Relaxed surfaces of HfZr3 (P6/mmm)

Miller indices refer to the conventional cell with roughly a = 10.0 Å, c = 3.1 Å. A slab's termination, or an adsorbate's site, needn't be the most stable one. Unless it was free, the lattice is the bulk crystal's, which may come from another functional.

A (11-20) slab (9 Hf and 27 Zr atoms), relaxed in r2SCAN with the first 12 atoms held:
36
Lattice="3.1317 0 0 0 17.3858 0 0 0 27.5582" pbc="T T F"
Hf 0 0 12.519
Zr 1.566 2.898 12.519
Zr 1.566 5.782 12.519
Zr 0 8.693 12.519
Zr 1.566 11.603 12.519
Zr 1.566 14.488 12.519
Zr 1.566 1.455 15.017
Hf 0 4.346 15.028
Zr 1.566 7.238 15.039
Zr 1.566 10.148 15.039
Hf 0 13.039 15.028
Zr 1.566 15.931 15.017
Zr 1.566 2.925 7.527
Zr 1.566 5.806 7.524
Zr 1.566 11.58 7.524
Zr 1.566 14.461 7.527
Zr 0 0 7.652
Hf 0 8.693 7.705
Hf 0 4.345 9.899
Hf 0 13.041 9.899
Zr 1.566 1.464 9.982
Zr 1.566 7.222 9.984
Zr 1.566 10.163 9.984
Zr 1.566 15.922 9.982
Zr 1.566 2.891 17.549
Zr 1.566 14.494 17.549
Zr 1.566 5.818 17.551
Zr 1.566 11.568 17.551
Zr 0 0 17.683
Hf 0 8.693 17.67
Hf 0 4.347 19.834
Hf 0 13.039 19.834
Zr 1.566 7.228 20.031
Zr 1.566 10.158 20.031
Zr 1.566 1.485 20.056
Zr 1.566 15.901 20.056

A (40-41) slab (18 Hf and 54 Zr atoms), relaxed in r2SCAN:
72
Lattice="10.0377 0 0 5.0188 15.2475 0 0 0 24.5329" pbc="T T F"
Zr 5.019 7.413 7.591
Zr 10.038 7.413 7.591
Zr 7.595 15.014 7.569
Zr 12.481 15.014 7.569
Zr 10.038 2.832 8.05
Zr 5.019 12.638 7.984
Zr 5.019 2.803 8.078
Hf 2.509 5.063 8.05
Hf 7.529 5.063 8.05
Zr 7.537 10.397 8.07
Zr 12.539 10.397 8.07
Hf 10.038 12.675 8.055
Zr 2.52 2.163 9.342
Zr 7.518 2.163 9.342
Zr 10.038 0.046 9.448
Zr 5.019 9.768 9.368
Zr 10.038 9.778 9.375
Hf 5.019 0.051 9.516
Hf 7.531 7.674 9.519
Hf 12.545 7.674 9.519
Zr 5.019 5.557 9.83
Zr 10.038 5.568 9.83
Zr 7.538 13.153 9.824
Zr 12.538 13.153 9.824
Zr 2.522 4.697 11.123
Zr 7.516 4.697 11.123
Zr 5.019 12.304 11.105
Zr 10.038 12.311 11.137
Hf 5.019 2.528 11.409
Zr 10.038 2.523 11.393
Hf 7.532 10.153 11.416
Hf 12.543 10.153 11.416
Zr 2.519 0.432 11.698
Zr 7.519 0.432 11.698
Zr 5.019 8.063 11.718
Zr 10.038 8.076 11.728
Zr 2.519 7.287 12.835
Zr 7.519 7.287 12.835
Zr 5.019 14.89 12.805
Zr 10.038 14.903 12.815
Hf 5.019 5.191 13.124
Zr 10.038 5.196 13.14
Hf 7.525 12.814 13.117
Hf 12.551 12.814 13.117
Zr 2.522 3.022 13.41
Zr 7.516 3.022 13.41
Zr 5.019 10.655 13.396
Zr 10.038 10.662 13.428
Zr 5.019 2.162 14.703
Zr 10.038 2.151 14.703
Zr 7.519 9.814 14.709
Zr 12.556 9.814 14.709
Hf 2.507 0.045 15.014
Hf 7.531 0.045 15.014
Hf 5.019 7.668 15.017
Zr 10.038 7.672 15.085
Zr 2.52 5.555 15.19
Zr 7.518 5.555 15.19
Zr 5.019 13.188 15.157
Zr 10.038 13.199 15.165
Hf 2.509 2.656 16.483
Hf 7.529 2.656 16.483
Zr 5.019 4.916 16.455
Zr 10.038 4.887 16.483
Hf 5.019 10.291 16.478
Zr 10.038 10.328 16.549
Zr 7.52 12.569 16.463
Zr 12.556 12.569 16.463
Zr 5.019 0.305 16.942
Zr 10.038 0.306 16.942
Zr 7.462 7.952 16.964
Zr 12.613 7.952 16.964

A (20-21) slab (15 Hf and 45 Zr atoms), relaxed in r2SCAN:
60
Lattice="10.0377 0 0 5.0188 10.7143 0 0 0 26.0254" pbc="T T F"
Zr 5.019 1.449 7.535
Zr 10.038 1.487 7.502
Zr 7.525 6.777 7.548
Zr 12.55 6.777 7.548
Zr 5.019 8.953 7.993
Hf 2.505 3.577 8.066
Hf 7.532 3.577 8.066
Hf 10.038 8.937 8.052
Zr 2.523 0.297 8.349
Zr 7.514 0.297 8.349
Zr 5.019 5.623 8.343
Zr 10.038 5.639 8.354
Zr 5.019 3.269 10.071
Zr 10.038 3.276 10.067
Zr 7.534 8.618 10.054
Zr 12.542 8.618 10.054
Hf 5.019 0.004 10.444
Zr 10.038 0.004 10.424
Hf 7.527 5.363 10.454
Hf 12.548 5.363 10.454
Zr 2.521 2.111 10.921
Zr 7.516 2.111 10.921
Zr 5.019 7.442 10.906
Zr 10.038 7.466 10.916
Zr 5.019 5.1 12.592
Zr 10.038 5.112 12.597
Zr 7.54 10.446 12.585
Zr 12.536 10.446 12.585
Hf 5.019 1.831 13.013
Zr 10.038 1.831 13.013
Hf 7.528 7.188 13.013
Hf 12.547 7.188 13.013
Zr 2.521 3.93 13.44
Zr 7.517 3.93 13.44
Zr 5.019 9.264 13.429
Zr 10.038 9.276 13.434
Zr 2.521 1.551 15.104
Zr 7.516 1.551 15.104
Zr 5.019 6.91 15.11
Zr 10.038 6.933 15.12
Hf 5.019 3.657 15.581
Zr 10.038 3.657 15.601
Hf 7.53 9.013 15.572
Hf 12.546 9.013 15.572
Zr 5.019 0.392 15.955
Zr 10.038 0.385 15.958
Zr 7.523 5.758 15.971
Zr 12.553 5.758 15.971
Zr 2.523 3.364 17.677
Zr 7.514 3.364 17.677
Zr 5.019 8.737 17.671
Zr 10.038 8.753 17.683
Hf 2.505 0.085 17.959
Hf 7.532 0.085 17.959
Hf 5.019 5.439 17.974
Zr 10.038 5.422 18.032
Zr 5.019 2.212 18.491
Zr 10.038 2.174 18.523
Zr 7.532 7.599 18.477
Zr 12.544 7.599 18.477

A (11-21) slab (12 Hf and 36 Zr atoms), relaxed in r2SCAN with the first 24 atoms held:
48
Lattice="10.5149 0 0 -3.8583 9.7814 0 0 0 24.305" pbc="T T F"
Zr 0.933 1.371 10.163
Zr 3.805 3.005 10.157
Zr 1.399 4.643 10.157
Hf 4.261 6.261 10.163
Zr 7.123 7.88 10.169
Zr 4.717 9.518 10.169
Zr 3.805 0.418 11.491
Hf 6.657 2.056 11.491
Zr -1.007 3.693 11.491
Zr 7.123 5.316 11.491
Hf -0.53 6.947 11.491
Zr 2.332 8.577 11.491
Zr 9.508 1.107 12.826
Zr 1.865 2.741 12.82
Zr 4.738 4.376 12.814
Zr 2.332 6.013 12.814
Hf 5.194 7.632 12.82
Zr -2.459 9.251 12.826
Zr 7.123 0.166 14.148
Zr 4.738 1.789 14.148
Hf 7.589 3.426 14.148
Zr -0.074 5.064 14.148
Zr -2.459 6.687 14.148
Hf 0.403 8.317 14.148
Zr 2.845 1.681 7.544
Zr 0.519 3.263 7.544
Zr 6.145 6.543 7.56
Zr 3.832 8.118 7.56
Zr 0.038 0.055 7.662
Hf 3.37 4.952 7.695
Zr 8.627 2.299 8.816
Zr 6.156 3.982 8.822
Zr 1.445 7.188 8.822
Zr -1.026 8.869 8.816
Hf 5.711 0.668 8.914
Hf -1.474 5.558 8.914
Zr 2.812 4.132 15.447
Hf 6.144 9.029 15.397
Zr 2.377 0.8 15.499
Zr -0.128 2.504 15.499
Zr 5.708 5.709 15.492
Zr 3.216 7.404 15.492
Hf 8.485 4.744 16.617
Hf 1.3 9.634 16.617
Zr 8.011 1.559 16.751
Zr 5.713 3.137 16.758
Zr 0.822 6.466 16.758
Zr -1.489 8.024 16.751

A (0001) slab (12 Hf and 36 Zr atoms), relaxed in r2SCAN with the first 24 atoms held:
48
Lattice="10.0377 0 0 -5.0188 8.6929 0 0 0 25.961" pbc="T T F"
Zr 2.521 1.455 10.632
Zr 7.517 1.455 10.632
Zr 0 2.911 10.632
Zr 5.019 2.898 10.632
Zr 0 5.795 10.632
Zr 5.019 5.782 10.632
Zr -2.498 7.238 10.632
Zr 2.498 7.238 10.632
Zr 0 0 12.198
Hf 5.019 0 12.198
Hf -2.509 4.346 12.198
Hf 2.509 4.346 12.198
Zr 2.521 1.455 13.763
Zr 7.517 1.455 13.763
Zr 0 2.911 13.763
Zr 5.019 2.898 13.763
Zr 0 5.795 13.763
Zr 5.019 5.782 13.763
Zr -2.498 7.238 13.763
Zr 2.498 7.238 13.763
Zr 0 0 15.329
Hf 5.019 0 15.329
Hf -2.509 4.346 15.329
Hf 2.509 4.346 15.329
Zr 2.517 1.453 7.645
Zr 7.521 1.453 7.645
Zr 0 2.906 7.645
Zr 5.019 5.786 7.645
Zr -2.502 7.24 7.645
Zr 2.502 7.24 7.645
Zr 5.019 2.898 7.652
Zr 0 5.795 7.652
Zr 0 0 8.967
Hf 5.019 0 9.01
Hf -2.509 4.346 9.01
Hf 2.509 4.346 9.01
Zr 2.52 1.455 16.901
Zr 7.518 1.455 16.901
Zr 0 2.91 16.901
Zr 5.019 2.898 16.891
Zr 0 5.795 16.891
Zr 5.019 5.783 16.901
Zr -2.499 7.238 16.901
Zr 2.499 7.238 16.901
Zr 0 0 18.31
Hf 5.019 0 18.271
Hf -2.509 4.346 18.271
Hf 2.509 4.346 18.271

A (21-30) slab (12 Hf and 36 Zr atoms), relaxed in r2SCAN with the first 18 atoms held:
48
Lattice="3.1317 0 0 0 26.5572 0 0 0 28.1327" pbc="T T F"
Hf 0 3.794 11.871
Zr 0 17.072 11.871
Zr 1.566 0.953 12.407
Zr 1.566 14.214 12.421
Zr 1.566 11.382 12.966
Zr 1.566 24.652 12.957
Hf 0 8.536 13.514
Hf 0 21.815 13.514
Zr 1.566 5.691 14.061
Zr 1.566 18.978 14.071
Zr 1.566 2.858 14.607
Zr 1.566 16.12 14.621
Zr 0 0 15.157
Hf 0 13.279 15.157
Zr 1.566 10.437 15.692
Zr 1.566 23.699 15.707
Zr 1.566 7.579 16.242
Zr 1.566 20.866 16.252
Zr 1.566 0.003 7.632
Zr 1.566 23.755 8.094
Zr 1.566 10.613 8.164
Zr 0 7.739 8.783
Hf 0 20.929 8.799
Zr 1.566 4.758 9.19
Zr 1.566 18.063 9.187
Zr 1.566 1.91 9.698
Zr 1.566 15.16 9.717
Hf 0 25.65 10.138
Hf 0 12.351 10.247
Zr 1.566 9.541 10.811
Zr 1.566 22.778 10.784
Zr 1.566 6.634 11.326
Zr 1.566 19.923 11.333
Hf 0 4.732 16.896
Hf 0 18.1 16.925
Zr 1.566 15.203 17.309
Zr 1.566 1.895 17.376
Zr 1.566 12.336 17.912
Zr 1.566 25.535 17.876
Zr 0 9.407 18.316
Hf 0 22.744 18.433
Zr 1.566 6.589 18.94
Zr 1.566 19.976 19.017
Zr 1.566 3.726 19.506
Zr 1.566 17.042 19.564
Hf 0 14.345 19.767
Hf 0 0.748 19.871
Zr 1.566 24.518 20.533

A (10-10) slab (12 Hf and 36 Zr atoms), relaxed in r2SCAN:
48
Lattice="3.1317 0 0 0 20.0754 0 0 0 32.3858" pbc="T T F"
Zr 0 20.039 7.811
Hf 0 5.061 7.858
Zr 1.566 2.515 8.9
Zr 1.566 7.516 8.929
Zr 1.566 17.572 8.945
Zr 1.566 12.549 9.082
Zr 1.566 10.071 10.409
Zr 1.566 15.024 10.411
Zr 1.566 0.017 10.469
Zr 1.566 5.003 10.477
Hf 0 7.601 11.766
Hf 0 12.546 11.773
Hf 0 17.497 11.768
Hf 0 2.508 11.939
Zr 1.566 5.035 13.317
Zr 1.566 10.032 13.31
Zr 1.566 15.062 13.297
Zr 1.566 20.059 13.324
Zr 1.566 7.547 14.728
Zr 1.566 12.535 14.734
Zr 1.566 17.569 14.728
Zr 1.566 2.495 14.763
Zr 0 5.059 16.193
Hf 0 10.055 16.193
Zr 0 15.035 16.193
Hf 0 20.032 16.193
Zr 1.566 2.495 17.622
Zr 1.566 7.547 17.658
Zr 1.566 12.535 17.652
Zr 1.566 17.569 17.657
Zr 1.566 5.035 19.069
Zr 1.566 10.032 19.076
Zr 1.566 15.062 19.089
Zr 1.566 20.059 19.062
Hf 0 2.508 20.447
Hf 0 7.601 20.62
Hf 0 12.546 20.613
Hf 0 17.497 20.618
Zr 1.566 0.017 21.917
Zr 1.566 5.003 21.909
Zr 1.566 10.071 21.976
Zr 1.566 15.024 21.975
Zr 1.566 12.549 23.303
Zr 1.566 17.572 23.441
Zr 1.566 2.515 23.486
Zr 1.566 7.516 23.457
Hf 0 5.061 24.528
Zr 0 20.039 24.574

A (10-11) slab (24 Hf and 72 Zr atoms), relaxed in r2SCAN:
96
Lattice="10.0377 0 0 0 18.4796 0 0 0 26.7853" pbc="T T F"
Zr 0 0.206 7.73
Hf 5.019 0.209 7.775
Zr 0 3.312 8.049
Zr 5.019 3.291 8.08
Zr 0 12.606 8.214
Zr 5.019 12.609 8.207
Zr 2.506 11.383 8.54
Zr 7.532 11.383 8.54
Zr 2.521 1.976 8.602
Zr 7.517 1.976 8.602
Hf 2.513 14.431 9.046
Hf 7.525 14.431 9.046
Hf 2.509 5.098 9.158
Hf 7.529 5.098 9.158
Zr 2.498 8.367 9.405
Zr 7.539 8.367 9.405
Zr 2.517 17.721 9.509
Zr 7.52 17.721 9.509
Zr 0 16.323 9.908
Zr 5.019 16.344 9.918
Zr 0 7.013 9.959
Zr 5.019 7.001 9.954
Zr 5.019 10.247 10.289
Hf 0 10.267 10.328
Zr 0 1.112 10.507
Hf 5.019 1.108 10.526
Zr 0 4.335 11.013
Zr 5.019 4.333 11.026
Zr 0 13.632 10.984
Zr 5.019 13.631 10.979
Zr 2.5 12.237 11.399
Zr 7.538 12.237 11.399
Zr 2.521 2.984 11.57
Zr 7.517 2.984 11.57
Hf 2.509 6.236 11.91
Hf 7.528 6.236 11.91
Hf 2.511 15.489 11.897
Hf 7.527 15.489 11.897
Zr 2.5 9.452 12.304
Zr 7.538 9.452 12.304
Zr 2.519 0.239 12.487
Zr 7.518 0.239 12.487
Zr 0 8.095 12.866
Zr 5.019 8.082 12.871
Zr 0 17.33 12.912
Zr 5.019 17.34 12.915
Hf 0 11.328 13.301
Zr 5.019 11.327 13.301
Zr 0 2.159 13.485
Hf 5.019 2.158 13.485
Zr 0 5.404 13.914
Zr 5.019 5.391 13.919
Zr 0 14.625 13.87
Zr 5.019 14.636 13.873
Zr 2.5 13.246 14.298
Zr 7.538 13.246 14.298
Zr 2.519 4.033 14.481
Zr 7.519 4.033 14.481
Hf 2.51 7.25 14.875
Hf 7.528 7.25 14.875
Hf 2.508 16.476 14.889
Hf 7.529 16.476 14.889
Zr 2.498 10.501 15.215
Zr 7.539 10.501 15.215
Zr 2.519 1.249 15.386
Zr 7.519 1.249 15.386
Zr 0 9.153 15.759
Zr 5.019 9.15 15.772
Zr 0 18.334 15.807
Zr 5.019 18.333 15.801
Hf 0 12.378 16.26
Zr 5.019 12.374 16.278
Zr 0 3.239 16.497
Hf 5.019 3.218 16.457
Zr 0 6.484 16.832
Zr 5.019 6.473 16.826
Zr 0 15.621 16.867
Zr 5.019 15.642 16.877
Zr 2.501 14.244 17.276
Zr 7.536 14.244 17.276
Zr 2.521 5.118 17.38
Zr 7.517 5.118 17.38
Hf 2.51 8.387 17.627
Hf 7.528 8.387 17.627
Hf 2.506 17.534 17.739
Hf 7.532 17.534 17.739
Zr 2.513 2.103 18.245
Zr 7.525 2.103 18.245
Zr 2.498 11.51 18.184
Zr 7.539 11.51 18.184
Zr 0 0.877 18.579
Zr 5.019 0.88 18.571
Zr 0 10.195 18.705
Zr 5.019 10.173 18.736
Hf 0 13.276 19.01
Zr 5.019 13.279 19.055

A (11-21) slab (24 Hf and 72 Zr atoms), relaxed in r2SCAN:
96
Lattice="11.8315 0 0 0 17.3858 0 0 0 25.6393" pbc="T T F"
Zr 2.984 7.323 7.645
Zr 8.955 7.312 7.633
Zr 2.984 10.063 7.645
Zr 8.955 10.074 7.633
Zr 6.015 8.693 7.749
Hf 0.093 8.693 7.805
Zr 0.789 2.948 8.845
Zr 6.731 2.941 8.848
Zr 0.789 14.438 8.845
Zr 6.731 14.445 8.848
Zr 0.855 5.813 8.908
Zr 6.777 5.809 8.892
Zr 0.855 11.573 8.908
Zr 6.777 11.577 8.892
Hf 3.818 4.428 8.981
Hf 9.733 4.425 8.993
Hf 3.818 12.958 8.981
Hf 9.733 12.961 8.993
Zr 4.632 1.543 10.045
Zr 10.513 1.523 10.043
Zr 4.632 15.843 10.045
Zr 10.513 15.863 10.043
Zr 1.618 0 10.052
Hf 7.516 0 10.122
Zr 4.644 7.246 10.293
Zr 10.579 7.247 10.316
Hf 1.677 8.693 10.275
Zr 7.591 8.693 10.254
Zr 4.644 10.14 10.293
Zr 10.579 10.139 10.316
Zr 2.487 2.931 11.447
Zr 2.487 14.455 11.447
Zr 8.403 2.909 11.459
Hf 5.444 4.349 11.469
Hf 11.36 4.344 11.474
Hf 5.444 13.036 11.469
Hf 11.36 13.042 11.474
Zr 8.403 14.476 11.459
Zr 2.5 5.822 11.573
Zr 8.415 5.802 11.572
Zr 2.5 11.564 11.573
Zr 8.415 11.584 11.572
Zr 3.314 0 12.636
Hf 9.227 0 12.656
Zr 0.342 1.439 12.693
Zr 6.277 1.441 12.715
Zr 0.342 15.946 12.693
Zr 6.277 15.945 12.715
Zr 0.374 7.253 12.946
Zr 6.27 7.252 12.924
Zr 0.374 10.132 12.946
Zr 6.27 10.134 12.924
Hf 3.321 8.693 12.983
Zr 9.233 8.693 13.004
Zr 4.132 2.891 14.068
Zr 10.047 2.871 14.067
Zr 4.132 14.494 14.068
Zr 10.047 14.515 14.067
Hf 1.187 4.349 14.166
Hf 7.104 4.344 14.17
Zr 4.145 5.783 14.18
Zr 10.06 5.762 14.193
Zr 4.145 11.602 14.18
Zr 10.06 11.624 14.193
Hf 1.187 13.037 14.166
Hf 7.104 13.042 14.17
Zr 1.968 1.446 15.323
Zr 7.903 1.447 15.346
Zr 1.968 15.94 15.323
Zr 7.903 15.939 15.346
Zr 4.956 0 15.386
Hf 10.87 0 15.364
Hf 5.031 8.693 15.517
Zr 7.916 7.15 15.594
Zr 2.034 7.17 15.596
Zr 10.929 8.693 15.587
Zr 2.034 10.216 15.596
Zr 7.916 10.236 15.594
Hf 2.815 4.268 16.647
Hf 2.815 13.118 16.647
Zr 5.77 2.884 16.747
Zr 11.692 2.88 16.731
Hf 8.729 4.265 16.659
Hf 8.729 13.121 16.659
Zr 5.77 14.502 16.747
Zr 11.692 14.506 16.731
Zr 11.758 5.745 16.794
Zr 5.817 5.752 16.791
Zr 5.817 11.634 16.791
Zr 11.758 11.641 16.794
Hf 0.622 0 17.834
Zr 6.533 0 17.891
Zr 3.593 1.381 18.006
Zr 9.563 1.37 17.994
Zr 3.593 16.005 18.006
Zr 9.563 16.015 17.994

A (0001) slab (24 Hf and 72 Zr atoms), relaxed in r2SCAN:
96
Lattice="10.0377 0 0 0 17.3858 0 0 0 27.5268" pbc="T T F"
Zr 0 17.283 7.738
Hf 2.515 13.126 7.784
Hf 7.523 13.126 7.784
Hf 5.019 17.301 7.788
Zr 2.523 1.405 9.141
Zr 7.515 1.405 9.141
Zr 0 2.833 9.108
Zr 5.019 2.807 9.129
Zr 2.499 10.238 9.097
Zr 7.539 10.238 9.097
Zr 0 11.648 9.149
Zr 5.019 11.651 9.139
Zr 0 5.817 9.17
Zr 5.019 5.811 9.158
Zr 2.505 7.208 9.161
Zr 7.532 7.208 9.161
Zr 0 14.488 9.167
Zr 5.019 14.502 9.188
Zr 2.52 15.924 9.174
Zr 7.518 15.924 9.174
Hf 2.51 4.345 10.528
Hf 7.527 4.345 10.528
Hf 0 8.694 10.524
Zr 5.019 8.69 10.479
Zr 0 0.002 10.689
Hf 5.019 0 10.708
Hf 2.511 13.04 10.704
Hf 7.527 13.04 10.704
Zr 2.519 1.445 12.245
Zr 7.519 1.445 12.245
Zr 0 2.909 12.178
Zr 5.019 2.899 12.19
Zr 0 5.798 12.167
Zr 5.019 5.79 12.161
Zr 2.501 7.232 12.159
Zr 7.537 7.232 12.159
Zr 2.501 10.144 12.175
Zr 7.537 10.144 12.175
Zr 0 11.599 12.245
Zr 5.019 11.61 12.244
Zr 0 14.481 12.3
Zr 5.019 14.49 12.31
Zr 2.52 15.93 12.305
Zr 7.518 15.93 12.305
Hf 2.51 4.332 13.695
Hf 7.528 4.332 13.695
Hf 0 8.705 13.689
Zr 5.019 8.704 13.692
Zr 0 0.011 13.835
Hf 5.019 0.012 13.837
Hf 2.509 13.025 13.832
Hf 7.528 13.025 13.832
Zr 0 5.797 15.217
Zr 5.019 5.788 15.226
Zr 2.499 7.237 15.222
Zr 7.539 7.237 15.222
Zr 0 2.917 15.283
Zr 5.019 2.907 15.281
Zr 2.5 10.138 15.282
Zr 7.538 10.138 15.282
Zr 0 11.592 15.336
Zr 5.019 11.602 15.349
Zr 2.518 1.451 15.351
Zr 7.52 1.451 15.351
Zr 0 14.483 15.366
Zr 5.019 14.491 15.36
Zr 2.518 15.925 15.368
Zr 7.52 15.925 15.368
Hf 2.508 4.347 16.823
Hf 7.53 4.347 16.823
Hf 0 8.693 16.819
Zr 5.019 8.695 16.838
Hf 5.019 0.001 17.003
Hf 2.508 13.038 16.998
Hf 7.529 13.038 16.998
Zr 0 17.383 17.048
Zr 0 5.809 18.339
Zr 2.52 1.545 18.43
Zr 7.518 1.545 18.43
Zr 0 2.958 18.388
Zr 5.019 2.956 18.377
Zr 5.019 5.795 18.359
Zr 2.499 7.231 18.353
Zr 7.538 7.231 18.353
Zr 2.496 10.098 18.386
Zr 7.542 10.098 18.386
Zr 0 11.499 18.398
Zr 5.019 11.526 18.419
Zr 0 14.504 18.369
Zr 5.019 14.51 18.357
Zr 2.514 15.901 18.366
Zr 7.524 15.901 18.366
Hf 2.504 4.433 19.743
Hf 7.534 4.433 19.743
Hf 0 8.609 19.739
Zr 5.019 8.591 19.789
